Relaxed point defects in Zn2SiO4 (R-3)

Each is one defect in a periodic cell, named by the atoms that it adds and removes. Nearby atoms may have rearranged, and its site needn't be the most stable one. Unless it was free, the lattice is the bulk crystal's, which may come from another functional.

One Si vacancy (O48Si11Zn24, charge -4), loosely relaxed in r2SCAN:
83
Lattice="6.9719 -4.0252 6.1921 -6.9719 -4.0252 6.1921 0 -8.0504 -6.1921" pbc="T T T"
O -0.063 -5.553 -3.888
O -2.142 -9.336 -3.843
O 0.306 -10.421 -2.464
Zn 2.741 -8.519 -2.378
Zn -1.642 -10.387 -2.297
Zn -1.168 -5.328 -2.196
O 0.062 -4.832 -0.878
Zn 1.702 -5.744 -0.84
Zn 1.032 -2.985 -0.807
Zn 1.123 -10.616 -0.734
Zn -2.785 -7.755 -0.712
O -2.033 -9.62 -0.512
O 2.322 -9.064 -0.534
O 4.428 -8.027 0.725
Zn -1.572 -2.426 0.712
Zn -4.269 -12.56 0.795
O -2.35 -11.944 0.822
Si -1.632 -10.487 0.82
Zn 5.685 -9.498 0.829
Si 2.803 -8.249 0.817
O 2.14 -6.746 0.768
O -5.049 -10.697 0.95
O -0.003 -10.714 0.855
O -2.317 -6.828 0.877
O 0.328 -2.379 0.926
O 4.585 -11.107 0.994
Zn -3.266 -5.203 0.959
O 2.343 -8.994 2.148
O -2 -9.671 2.18
Zn 1.31 -10.564 2.343
Si -5.425 -9.862 2.304
O -4.714 -8.392 2.329
Zn -2.816 -7.906 2.34
Zn 1.475 -5.76 2.298
O -0.033 -4.506 2.342
O 2.314 -3.991 2.291
Si 1.044 -2.92 2.324
O 2.253 -1.543 2.326
O 2.552 -12.087 2.411
Si 4.176 -11.874 2.379
O -4.508 -5.26 2.543
O -0.331 -13.477 2.611
O -4.947 -10.703 3.621
Zn -1.219 -5.333 3.576
O 4.697 -11.045 3.704
O 4.706 -7.701 3.711
Si 5.448 -6.245 3.759
O -2.628 -4.005 3.844
Si -1.286 -13.513 3.921
O -2.27 -12.215 3.947
Zn -1.539 -10.434 3.893
Si -4.218 -4.36 3.87
O -2.13 -7.051 3.984
O 0.391 -10.647 4.058
O 1.79 -6.473 4.127
Zn 3.053 -7.825 4.802
O 5.12 -5.43 5.121
O -4.679 -5.14 5.211
O -0.21 -5.027 5.237
O -0.398 -13.607 5.284
O -4.241 -8.031 5.34
Zn 1.542 -13.925 5.41
O 2.219 -12.109 5.393
Si 1.311 -10.741 5.4
O -1.987 -9.286 5.38
Si -2.651 -7.783 5.353
Si 1.332 -5.545 5.399
Zn 4.137 -3.816 5.433
O 2.366 -9.53 5.49
O 2.241 -4.179 5.466
O 3.932 -7.506 6.543
O 0.312 -10.762 6.708
O -2.178 -6.983 6.696
O 1.322 -6.405 6.745
Zn -1.609 -10.345 6.953
Zn -1.043 -5.397 6.963
Zn 1.234 -10.757 8.429
Zn -2.82 -7.624 8.432
Zn 1.671 -5.798 8.481
O -1.957 -9.422 8.616
O 0.082 -10.487 9.916
O 2.001 -6.918 10.025
O -2.276 -6.759 10.088

One Si vacancy (O48Si11Zn24, charge -3, atomic moments summing to 0.9 μB), loosely relaxed in r2SCAN:
83
Lattice="6.9719 -4.0252 6.1921 -6.9719 -4.0252 6.1921 0 -8.0504 -6.1921" pbc="T T T"
O -2.201 -9.36 -3.866
O -0.061 -5.536 -3.879
O 2.201 -9.552 -3.846
O 0.282 -10.451 -2.449
Zn -1.662 -10.381 -2.295
Zn 2.735 -8.51 -2.343
Zn -1.171 -5.361 -2.224
O 0.026 -4.834 -0.862
Zn 1.699 -5.729 -0.819
Zn 1.074 -2.889 -0.784
Zn 1.127 -10.628 -0.728
Zn -2.803 -7.755 -0.709
O -2.031 -9.603 -0.518
O 2.312 -9.069 -0.496
O 4.428 -8.03 0.727
Zn -1.606 -2.372 0.716
Zn -4.278 -12.533 0.817
O -2.362 -11.922 0.802
Si -1.633 -10.467 0.815
Zn 5.697 -9.489 0.817
Si 2.805 -8.236 0.838
O 2.142 -6.732 0.774
O -0.006 -10.71 0.856
O -2.367 -6.788 0.867
O 0.299 -2.394 0.939
O 4.602 -11.107 0.991
O -5.054 -10.685 0.968
Zn -3.397 -5.205 0.963
O -2.001 -9.654 2.175
O 2.358 -8.944 2.207
Zn 1.293 -10.514 2.348
Si -5.422 -9.849 2.321
O -4.709 -8.382 2.346
Zn -2.808 -7.889 2.334
Zn 1.498 -5.748 2.313
O 2.306 -3.964 2.279
Si 1.047 -2.888 2.337
O 2.534 -12.04 2.404
Si 4.16 -11.87 2.366
O -0.034 -4.539 2.352
O -4.543 -5.23 2.546
O -0.329 -13.501 2.585
Zn -1.178 -5.356 3.63
O 4.7 -11.064 3.699
O -4.966 -10.688 3.651
O 4.744 -7.724 3.666
Si 5.455 -6.253 3.768
O -2.609 -4.026 3.828
Si -1.284 -13.515 3.904
O -2.274 -12.221 3.917
Zn -1.569 -10.43 3.892
Si -4.208 -4.343 3.879
O -2.158 -7.047 3.995
O 0.365 -10.648 4.058
O 1.857 -6.485 4.109
Zn 3.029 -7.968 4.569
O 5.107 -5.439 5.126
O -4.67 -5.123 5.222
O -0.395 -13.598 5.266
O -4.279 -8.021 5.348
O -0.143 -5.175 5.311
Zn 1.542 -13.924 5.424
O 2.206 -12.105 5.39
Si 1.281 -10.753 5.399
O -2.032 -9.294 5.384
Si -2.68 -7.785 5.358
Si 1.437 -5.591 5.418
O 2.257 -4.17 5.432
Zn 4.148 -3.794 5.423
O 2.324 -9.522 5.488
O 4.089 -7.648 6.357
O 0.299 -10.772 6.718
O -2.205 -6.986 6.701
O 1.641 -6.447 6.755
Zn -1.62 -10.345 6.954
Zn -1.101 -5.38 6.971
Zn 1.217 -10.766 8.441
Zn -2.814 -7.649 8.438
Zn 1.66 -5.756 8.506
O -1.939 -9.427 8.627
O 0.091 -10.505 9.951
O 2.028 -6.896 10.038
O -2.275 -6.759 10.075

One interstitial O atom (O49Si12Zn24, charge -2), loosely relaxed in r2SCAN:
85
Lattice="6.9719 -4.0252 6.1921 -6.9719 -4.0252 6.1921 0 -8.0504 -6.1921" pbc="T T T"
O -2.318 -9.403 -3.856
O -0.012 -5.483 -3.879
O 0.862 -9.548 -2.451
Zn 2.636 -8.521 -2.416
Zn -1.569 -10.435 -2.341
Zn -1.19 -5.457 -2.34
Zn -2.903 -7.849 -0.882
Zn 1.187 -10.542 -0.828
Zn 1.689 -5.77 -0.81
O -2.027 -9.584 -0.617
O -0.304 -5.618 -0.6
O 2.57 -9.136 -0.45
O -2.272 -11.886 0.717
O 0.032 -10.619 0.742
Si -1.594 -10.412 0.73
O -2.421 -6.805 0.654
Si -1.277 -5.634 0.723
Zn -4.185 -12.373 0.775
Zn 5.74 -9.545 0.784
Si 2.928 -8.236 0.83
O 2.28 -6.732 0.761
O -2.14 -4.242 0.793
O 4.654 -11.164 0.947
O -4.989 -10.561 0.942
O 4.546 -8.033 0.927
Zn -1.53 -2.379 0.856
O 0.382 -2.264 0.993
O -0.415 -6.017 2.037
O -1.989 -9.601 2.09
O 2.347 -8.952 2.184
O 2.474 -12 2.299
Si 4.106 -11.896 2.293
Zn 1.199 -10.528 2.295
Si -5.36 -9.742 2.304
O -4.693 -8.25 2.296
Zn -2.767 -7.808 2.299
Zn 1.495 -5.77 2.302
O 2.104 -3.977 2.36
O -0.354 -13.539 2.53
O -4.738 -5.008 2.505
Si 1.125 -2.603 2.461
O 4.932 -5.486 2.591
O -0.187 -3.52 3.161
O 4.607 -11.065 3.614
O -4.895 -10.584 3.625
Zn -1.666 -10.436 3.837
Zn -1.129 -5.284 3.756
Si -1.309 -13.542 3.869
O -2.301 -12.252 3.855
Zn 2.803 -8.241 3.921
O 4.701 -7.866 3.897
Si 5.371 -6.368 3.896
Si -4.255 -4.208 3.859
O -2.662 -4.079 3.905
O 0.308 -10.508 4.04
O -2.325 -7.059 4.025
O 1.978 -6.494 4.067
O -0.398 -13.557 5.226
O -4.808 -4.912 5.207
O 4.975 -5.612 5.286
Zn 1.527 -13.812 5.408
O 2.124 -11.955 5.378
Si 1.207 -10.603 5.399
O -2.246 -9.388 5.367
O 2.238 -9.329 5.425
O -4.46 -8.009 5.387
Si -2.825 -7.848 5.353
Si 1.557 -5.685 5.413
O -0.061 -5.53 5.43
O 2.206 -4.185 5.438
Zn 4.124 -3.849 5.403
Zn -5.775 -6.572 5.48
O 0.277 -10.564 6.745
O -2.276 -7.122 6.707
O 2.047 -6.53 6.741
Zn -1.676 -10.254 7.02
Zn 2.871 -8.333 6.983
Zn -1.235 -5.478 6.953
O -4.334 -5.652 8.299
Zn 1.155 -10.676 8.507
Zn -3.015 -7.585 8.461
Zn 1.601 -5.698 8.461
O 2.1 -6.713 10.021
O 0.02 -10.675 10.082
O -2.217 -6.845 10.082

One interstitial O atom (O49Si12Zn24, charge -1, atomic moments summing to 0.9 μB), loosely relaxed in r2SCAN:
85
Lattice="6.9719 -4.0252 6.1921 -6.9719 -4.0252 6.1921 0 -8.0504 -6.1921" pbc="T T T"
O -2.288 -9.393 -3.867
O -0.023 -5.477 -3.875
O 0.814 -9.565 -2.483
Zn 2.696 -8.484 -2.386
Zn -1.674 -10.43 -2.339
Zn -1.192 -5.462 -2.329
Zn 1.176 -10.598 -0.827
Zn -2.882 -7.815 -0.845
Zn 1.673 -5.772 -0.812
O -2.036 -9.578 -0.607
O -0.306 -5.584 -0.583
O 2.493 -9.106 -0.497
Zn -4.174 -12.326 0.733
O -2.267 -11.89 0.701
O 0.03 -10.624 0.736
Si -1.594 -10.412 0.733
O -2.351 -6.802 0.707
Si -1.272 -5.571 0.743
Zn 5.744 -9.552 0.784
Si 2.897 -8.24 0.808
O 2.259 -6.73 0.765
O -2.173 -4.205 0.776
Zn -1.567 -2.347 0.808
O 4.639 -11.157 0.949
O -5.005 -10.555 0.935
O 4.516 -8.06 0.874
O 0.357 -2.359 0.995
O -1.987 -9.61 2.096
O -0.39 -5.792 2.085
O 2.336 -8.971 2.157
O 2.479 -12.015 2.306
Si 4.107 -11.89 2.301
Zn 1.195 -10.551 2.293
Si -5.375 -9.751 2.305
O -4.694 -8.267 2.314
Zn -2.783 -7.829 2.309
Zn 1.548 -5.739 2.302
O 2.152 -3.927 2.346
Si 1.19 -2.567 2.411
O -0.346 -13.56 2.533
O -4.745 -5.024 2.496
O 4.941 -5.52 2.559
O -0.077 -3.411 3.364
O 4.61 -11.069 3.627
O -4.926 -10.608 3.627
Zn -1.649 -10.425 3.845
Zn -1.18 -5.375 3.835
Si -4.248 -4.229 3.841
Si -1.302 -13.549 3.868
O -2.281 -12.246 3.851
Zn 2.79 -8.251 3.896
O 4.69 -7.873 3.879
Si 5.372 -6.386 3.881
O -2.641 -4.099 3.852
O 0.315 -10.53 4.038
O -2.327 -7.074 4.037
O 1.971 -6.495 4.056
O -0.395 -13.579 5.223
O -4.772 -4.945 5.197
O 4.977 -5.596 5.251
Zn 1.536 -13.798 5.396
O 2.148 -11.952 5.39
Si 1.217 -10.611 5.395
O -2.245 -9.386 5.375
O 2.241 -9.333 5.411
O -4.47 -8.021 5.388
Si -2.839 -7.855 5.37
Si 1.56 -5.695 5.412
O -0.061 -5.537 5.442
O 2.216 -4.198 5.423
Zn 4.13 -3.837 5.406
Zn -5.783 -6.585 5.462
O 0.281 -10.58 6.738
O -2.316 -7.103 6.724
O 2.049 -6.528 6.741
Zn -1.666 -10.308 6.986
Zn 2.841 -8.334 6.972
Zn -1.232 -5.483 6.973
O -4.41 -5.526 8.334
Zn 1.153 -10.698 8.498
Zn -2.918 -7.725 8.481
Zn 1.607 -5.709 8.467
O 2.134 -6.725 10.026
O 0.018 -10.683 10.074
O -2.249 -6.828 10.071

One interstitial Zn atom (O48Si12Zn25, charge +2), relaxed in r2SCAN:
85
Lattice="6.9719 -4.0252 6.1921 -6.9719 -4.0252 6.1921 0 -8.0504 -6.1921" pbc="T T T"
Zn -0.001 -8.054 -6.171
O -2.24 -9.47 -3.825
O 2.353 -9.286 -3.825
O -0.105 -5.403 -3.825
Zn -1.704 -10.477 -2.256
Zn 2.96 -8.319 -2.256
Zn -1.245 -5.362 -2.255
Zn 1.161 -10.565 -0.814
Zn -2.754 -7.797 -0.813
Zn 1.601 -5.794 -0.815
O -2.064 -9.629 -0.52
O 2.401 -9.052 -0.52
O -0.33 -5.479 -0.519
Zn -4.071 -12.327 0.785
O -2.226 -11.945 0.812
O 0.061 -10.651 0.774
Si -1.558 -10.449 0.807
Zn 5.741 -9.443 0.786
Si 2.859 -8.204 0.808
O 4.488 -8.036 0.812
O -2.279 -6.804 0.776
O 2.224 -6.701 0.775
Si -1.293 -5.503 0.808
O -2.251 -4.175 0.812
Zn -1.662 -2.386 0.785
O 5.039 -11.349 0.925
O -5.373 -10.769 0.926
O 0.339 -2.038 0.925
O 2.649 -11.95 2.15
O -4.697 -8.398 2.149
O 2.053 -3.81 2.148
O -1.975 -9.674 2.172
O 2.394 -8.953 2.171
O -0.413 -5.533 2.173
Si 4.271 -11.931 2.305
Zn 1.289 -10.547 2.284
Si -5.492 -9.811 2.306
Zn -2.803 -7.919 2.285
Zn 1.52 -5.69 2.285
Si 1.228 -2.415 2.305
O -0.261 -13.665 2.566
O 4.994 -5.475 2.564
O -4.725 -5.018 2.564
O 4.733 -11.093 3.626
O -4.996 -10.632 3.625
O 0.271 -2.433 3.625
Si -1.224 -13.683 3.884
Zn -1.515 -10.411 3.908
Zn 2.804 -8.187 3.906
Si 5.491 -6.3 3.882
Zn -1.281 -5.559 3.91
Si -4.258 -4.175 3.882
O -2.052 -12.288 4.034
O 0.418 -10.576 4.019
O 4.7 -7.717 4.033
O -2.394 -7.149 4.019
O 1.982 -6.43 4.019
O -2.635 -4.152 4.031
O -0.338 -14.042 5.265
O 5.357 -5.353 5.263
O -5.008 -4.765 5.263
Zn 1.658 -13.726 5.399
O 2.255 -11.936 5.379
Si 1.298 -10.606 5.384
O -2.222 -9.399 5.416
O 2.283 -9.305 5.415
O -4.489 -8.062 5.378
Si -2.859 -7.897 5.384
Zn -5.736 -6.646 5.396
Si 1.568 -5.654 5.385
O -0.051 -5.453 5.418
O 2.238 -4.159 5.379
Zn 4.087 -3.784 5.397
O 0.333 -10.63 6.71
O -2.396 -7.049 6.711
O 2.073 -6.477 6.711
Zn -1.598 -10.307 7.004
Zn 2.758 -8.312 7.004
Zn -1.15 -5.54 7.006
Zn 1.249 -10.749 8.446
Zn -2.956 -7.783 8.446
Zn 1.715 -5.626 8.447
O 0.104 -10.707 10.011
O -2.349 -6.813 10.012
O 2.252 -6.636 10.013

O in place of one Si atom (O49Si11Zn24, charge -6), loosely relaxed in r2SCAN:
84
Lattice="6.9719 -4.0252 6.1921 -6.9719 -4.0252 6.1921 0 -8.0504 -6.1921" pbc="T T T"
O 2.313 -9.435 -3.84
O -0.118 -5.665 -3.706
O -1.928 -8.161 -2.544
Zn -1.703 -10.143 -2.288
Zn 2.838 -8.417 -2.254
Zn -1.346 -4.974 -1.978
Zn -2.899 -7.301 -1.065
O 0.156 -4.557 -0.941
Zn 1.693 -5.606 -0.832
Zn 1.044 -10.704 -0.705
O 2.151 -9.053 -0.539
O -1.813 -9.701 -0.383
Zn -1.617 -2.6 0.468
O 4.31 -8.211 0.695
O 2.28 -6.633 0.706
Zn -4.136 -12.321 0.818
Si 2.679 -8.219 0.786
O -2.787 -6.866 0.752
Zn -3.507 -5.097 0.86
O 0.136 -10.885 0.999
O -5.08 -10.622 1.048
Si -1.462 -10.461 0.961
O 0.29 -2.377 0.992
O -2.257 -11.894 1.089
O 4.67 -11.296 1.051
Zn 5.637 -9.581 1.055
O 1.992 -8.77 2.117
Zn -1.77 -7.526 2.153
Si 4.181 -12.254 2.278
O -1.737 -9.505 2.259
O -0.412 -6.082 2.281
O 2.065 -3.958 2.338
Si 1.176 -2.583 2.324
O 2.558 -12.111 2.448
Si -5.471 -9.8 2.435
Zn 1.449 -5.9 2.35
Zn 1.444 -10.54 2.541
O -4.776 -8.368 2.512
O -4.415 -5.072 2.599
O -0.31 -13.574 2.726
O 4.981 -7.33 3.213
Si 5.633 -5.929 3.648
O -4.92 -10.689 3.714
O 0.266 -2.512 3.678
O 3.946 -9.86 3.813
Zn -1.215 -5.381 3.826
Si -1.3 -13.491 4.018
O -2.202 -12.131 4.006
Zn -1.606 -10.274 4.014
Si -4.092 -4.258 3.963
O -2.485 -3.943 3.988
O 0.299 -10.623 4.136
O -2.161 -7.121 4.127
O 2.033 -6.502 4.169
Zn 3.029 -8.224 4.351
O 5.193 -5.337 5.09
O -4.544 -5.06 5.306
O -0.466 -13.697 5.398
O 2.115 -11.979 5.381
Zn -5.853 -6.812 5.36
O -0.044 -5.196 5.375
O 2.295 -4.171 5.443
Zn 1.527 -13.784 5.535
Si 1.118 -10.696 5.55
Si -2.669 -7.778 5.498
Si 1.546 -5.639 5.466
Zn 4.175 -3.772 5.453
O -2.063 -9.307 5.61
O -4.259 -7.94 5.607
O 1.883 -9.304 5.766
O 4.367 -7.977 5.882
O -2.218 -6.858 6.786
O 1.699 -6.452 6.825
O 0.159 -10.935 6.867
Zn -0.99 -5.357 7.073
Zn -1.764 -10.49 7.208
O 4.408 -5.793 8.123
Zn 1.394 -10.711 8.473
Zn -3 -7.527 8.458
O -1.768 -9.007 8.576
Zn 1.695 -5.828 8.589
O 0.276 -10.072 9.929
O -2.45 -6.613 10.129
O 2.128 -6.82 10.196

O in place of one Si atom (O49Si11Zn24, charge -5, atomic moments summing to 0.9 μB), loosely relaxed in r2SCAN:
84
Lattice="6.9719 -4.0252 6.1921 -6.9719 -4.0252 6.1921 0 -8.0504 -6.1921" pbc="T T T"
O 2.306 -9.405 -3.82
O -0.128 -5.624 -3.675
O -1.997 -8.121 -2.583
O 1.999 -6.677 -2.421
Zn -1.724 -10.133 -2.326
Zn 2.813 -8.42 -2.209
Zn -1.201 -4.983 -1.903
Zn -2.84 -7.574 -0.872
Zn 1.726 -5.619 -0.757
O 0.182 -4.555 -0.769
Zn 1.099 -10.729 -0.742
O 2.217 -9.085 -0.461
O -1.961 -9.578 -0.416
Zn -1.564 -2.648 0.444
O 4.394 -8.149 0.694
Zn -4.16 -12.317 0.821
Si 2.77 -8.233 0.842
O 2.262 -6.683 0.782
O 0.084 -10.734 0.903
Si -1.528 -10.373 0.906
O -2.927 -6.848 0.855
O -2.272 -11.831 1.011
O 4.664 -11.268 1.035
Zn 5.676 -9.573 1.032
O 0.301 -2.344 0.992
O -5.108 -10.617 1.079
Si 4.152 -12.268 2.214
O -1.781 -9.458 2.232
O 2.254 -8.864 2.236
Zn -1.836 -7.466 2.22
Zn -5.519 -6.707 2.25
O -0.444 -6.049 2.285
Si 1.177 -2.554 2.329
O 2.536 -12.104 2.377
Zn 1.359 -10.559 2.444
Zn 1.414 -5.855 2.372
O 2.06 -3.932 2.357
Si -5.477 -9.806 2.478
O -4.757 -8.391 2.577
O -4.467 -5.03 2.59
O -0.325 -13.533 2.697
O 4.89 -7.441 3.322
Si 5.597 -6.031 3.651
O 0.25 -2.479 3.68
Zn -1.199 -5.329 3.85
Si -1.309 -13.484 3.996
O -2.23 -12.135 3.984
Zn -1.622 -10.285 3.955
Si -4.113 -4.234 3.956
O -2.505 -3.913 3.993
O 0.278 -10.684 4.067
O 4.147 -9.968 4.097
Zn 3.088 -8.213 4.222
O -2.196 -7.036 4.15
O 2.01 -6.497 4.154
O 5.218 -5.369 5.081
O 2.13 -12.004 5.324
O -4.573 -5.045 5.295
O -0.471 -13.683 5.376
Zn -5.822 -6.8 5.356
O -0.03 -5.175 5.4
Zn 4.203 -3.796 5.429
Si 1.151 -10.704 5.453
O -2.029 -9.274 5.541
Si -2.663 -7.754 5.5
Si 1.555 -5.66 5.475
O 2.321 -4.195 5.456
Zn 1.507 -13.796 5.551
O 1.916 -9.296 5.562
O -4.246 -7.948 5.635
O 4.297 -7.959 5.877
O 0.239 -10.882 6.813
O -2.208 -6.876 6.815
O 1.715 -6.487 6.825
Zn 3.352 -9.093 7.009
Zn -1.674 -10.435 7.093
Zn -1.039 -5.329 7.058
O 4.447 -5.8 8.093
Zn -2.987 -7.581 8.466
O -1.817 -9.128 8.567
Zn 1.654 -5.833 8.579
O 0.238 -10.222 9.885
O -2.427 -6.637 10.108
O 2.115 -6.793 10.194

One Zn vacancy (O96Si24Zn47, charge -2), relaxed in r2SCAN:
167
Lattice="-6.9719 12.0756 0 6.9719 12.0756 0 0 8.0504 -12.3841" pbc="T T T"
O 2.021 17.579 -11.868
O 0.313 13.614 -11.847
O -2.353 17.103 -11.837
O -2.532 12.022 -11.663
O 4.775 15.94 -11.654
Zn -1.648 13.75 -11.561
Zn 2.829 15.789 -11.6
Zn 5.379 17.782 -11.621
Zn -1.188 18.681 -11.594
Zn -4.169 19.91 -11.587
O -2.262 20.298 -11.615
O 0.05 21.508 -11.623
Si -1.564 21.772 -11.614
Si 2.824 23.955 -11.606
O -2.233 25.403 -11.637
O 2.22 25.481 -11.61
Si -1.239 26.7 -11.622
Zn -1.261 10.557 -11.383
O 4.604 21.022 -11.443
O -4.899 21.691 -11.432
O 0.35 29.699 -11.423
O -1.91 22.597 -10.256
O 2.304 23.22 -10.254
O -0.352 26.644 -10.259
Si 1.628 10.462 -10.095
O 0.084 10.826 -10.142
O 2.394 11.917 -10.075
Zn 1.168 13.415 -10.08
Zn -2.847 16.372 -10.074
Si -5.728 17.553 -10.062
Zn 1.641 18.367 -10.105
O 4.666 18.728 -10.112
O -4.706 18.834 -10.058
O 2.45 20.116 -10.145
Si 4.086 20.276 -10.079
Zn 1.23 21.609 -10.066
Zn -2.711 24.372 -10.06
O -4.793 16.216 -10.047
Zn 1.593 26.426 -10.037
O -1.974 14.645 -9.862
O 2.35 15.067 -9.858
O -0.314 18.579 -9.849
O 2.103 9.598 -8.77
O 4.572 21.053 -8.785
O -6.689 17.599 -8.734
O -2.248 12.336 -8.553
O 0.077 13.645 -8.526
Si -1.56 13.754 -8.522
Si 2.837 15.874 -8.52
O 4.461 16.063 -8.528
O -2.299 17.391 -8.509
O 2.21 17.392 -8.526
Zn 5.281 17.84 -8.505
Si -1.255 18.648 -8.511
Zn -4.139 19.881 -8.514
O -2.184 19.989 -8.528
Zn -1.564 21.824 -8.509
Zn 2.962 23.866 -8.506
Zn -1.199 26.715 -8.498
O 0.373 21.622 -8.317
O -2.26 25.087 -8.311
O 1.937 25.644 -8.305
O -1.927 14.603 -7.157
O 2.354 15.126 -7.158
O -0.34 18.576 -7.164
Zn 1.562 10.384 -7.065
O 2.551 12.111 -6.968
Si 4.164 12.264 -6.971
Zn 1.202 13.5 -6.981
Si -5.392 14.417 -6.969
O -4.701 15.901 -6.966
Zn -2.801 16.311 -6.977
Zn -5.784 17.522 -6.993
Zn 1.626 18.441 -6.998
Zn 4.227 20.518 -7.036
Si 1.277 21.583 -6.963
O -2.183 22.825 -6.97
O 2.257 22.889 -6.958
O 2.235 20.268 -6.925
O -0.037 26.778 -6.942
O -4.633 19.12 -6.767
O 4.937 18.619 -6.744
O -0.203 10.777 -6.607
O 4.674 13.058 -5.626
O -4.964 13.596 -5.616
O 0.314 21.618 -5.632
O 2.256 9.393 -5.463
O 0.033 5.439 -5.429
O -2.224 9.361 -5.42
Si -1.214 10.672 -5.399
Zn -4.129 11.805 -5.407
Zn -1.579 13.78 -5.447
Zn 5.788 14.673 -5.373
Zn 2.792 15.875 -5.425
O 4.696 16.285 -5.423
Si 5.382 17.767 -5.424
Zn -1.209 18.629 -5.422
Si -4.13 19.946 -5.441
O -2.501 20.076 -5.443
Zn -1.64 21.824 -5.412
O -2.217 11.97 -5.307
O 0.363 13.656 -5.227
O -2.337 17.047 -5.224
O 1.976 17.649 -5.24
O -1.966 6.499 -4.058
O 2.33 7.121 -4.084
O -0.388 10.551 -3.977
Zn 1.221 5.522 -3.894
Zn -2.773 8.28 -3.92
Zn 1.54 10.37 -3.942
O 2.185 12.211 -3.869
Zn 4.124 12.337 -3.889
Si 1.255 13.551 -3.878
Zn -5.329 14.392 -3.869
O -2.238 14.768 -3.877
O 2.284 14.827 -3.866
O -4.465 16.145 -3.865
Si -2.84 16.288 -3.875
Si 1.596 18.466 -3.884
O -0.025 18.714 -3.878
O 2.291 19.941 -3.859
Zn 1.2 21.555 -3.887
O -2.011 22.627 -3.664
O -4.668 11.096 -3.637
O 6.662 14.592 -3.616
O 0.306 13.595 -2.541
O -2.326 17.085 -2.537
O 2.023 17.618 -2.548
O -2.274 20.298 -2.358
Zn -1.583 5.73 -2.306
Zn 2.791 7.844 -2.334
Zn -1.256 10.582 -2.275
Si -4.162 11.896 -2.299
O -2.539 12.037 -2.28
O 4.681 13.346 -2.332
O -4.766 13.415 -2.294
Zn -1.654 13.768 -2.324
Si 5.705 14.626 -2.277
Zn 2.838 15.828 -2.304
O 4.773 15.967 -2.337
Zn -1.185 18.685 -2.318
O 0.038 21.52 -2.329
Si -1.581 21.774 -2.336
O 0.36 5.572 -2.151
O 1.962 9.597 -2.174
O -2.346 8.965 -2.137
O 5.002 10.508 -0.982
O -0.421 2.47 -0.898
O -4.67 11.139 -0.948
Si 1.256 5.49 -0.791
O -2.242 6.705 -0.76
O 2.294 6.758 -0.805
Si -2.847 8.225 -0.778
Si 1.582 10.394 -0.806
O -0.036 10.641 -0.765
O 2.273 11.87 -0.803
Zn 4.176 12.279 -0.793
Zn 1.198 13.492 -0.794
O -4.792 16.222 -0.792
Zn -2.85 16.34 -0.786
Zn 1.656 18.409 -0.79
O 2.499 20.159 -0.766
Zn 1.214 21.608 -0.781
Zn -5.47 14.389 -0.739
O -2 14.571 -0.562
O 2.291 15.119 -0.564
O -0.292 18.622 -0.575
